Relaxed structures: Im-3m Na(100) on Pm-3m Ti3AlC(100)

1 cell of Na(100) on 1 of Ti3AlC(100), with [010] along [010]; the film is strained by −0.5% and −0.5% in the plane and +1.1% along its normal. The learned potential PET-MAD placed the film on the substrate, for up to three pairs of terminations. DFT then relaxed up to 6 Å on each side of the interface, with the rest of the substrate held and the rest of the film rigid, and the same atoms of each slab alone.

The interface (Al3C3Na6Ti9), relaxed in r2SCAN+rVV10:
21
Lattice="4.163 0 0 0 4.163 0 0 0 36" pbc="T T F"
Ti 2.081 2.083 6.512
Al 0.003 0.002 6.595
Ti 0 2.081 8.535
C 2.082 2.081 8.526
Ti 2.085 4.162 8.537
Al 0.001 0.003 10.609
Ti 2.084 2.082 10.601
Ti 2.083 0.002 12.701
Ti 0.003 2.083 12.7
C 2.084 2.083 12.695
Al 0.002 0.002 14.771
Ti 2.083 2.084 14.777
Ti 2.083 0.002 16.686
Ti 0.002 2.083 16.687
C 2.083 2.084 17.01
Na 2.082 2.087 19.475
Na 0.002 0.007 21.766
Na 2.08 2.084 24.017
Na 4.159 0.001 26.442
Na 2.068 2.072 28.542
Na 4.151 4.157 30.672

The strained slab of Im-3m Na(100) alone (Na6), relaxed in r2SCAN+rVV10:
6
Lattice="4.163 0 0 0 4.163 0 0 0 24" pbc="T T F"
Na 2.065 2.101 6.54
Na 4.146 0.017 8.687
Na 2.064 2.097 10.867
Na 4.148 0.015 13.066
Na 2.058 2.086 15.167
Na 4.14 0.008 17.297

The interface (Al3C3Na6Ti9), relaxed in r2SCAN+rVV10:
21
Lattice="4.163 0 0 0 4.163 0 0 0 38.4" pbc="T T F"
C 2.081 2.08 7.544
Ti 4.162 2.081 7.832
Ti 2.08 4.161 7.831
Al 4.162 0.001 9.731
Ti 2.08 2.081 9.761
C 2.078 2.08 11.816
Ti 4.159 2.078 11.827
Ti 2.083 4.162 11.828
Ti 2.081 2.079 13.91
Al 4.162 4.161 13.9
Ti 0 2.08 15.982
C 2.082 2.08 15.986
Ti 2.082 4.162 15.979
Al 0.001 0 17.946
Ti 2.083 2.08 18.026
Na 0.006 2.096 20.539
Na 2.093 0.016 22.332
Na 0.021 2.1 24.556
Na 2.107 0.02 26.82
Na 0.016 2.091 28.92
Na 2.099 0.013 31.05
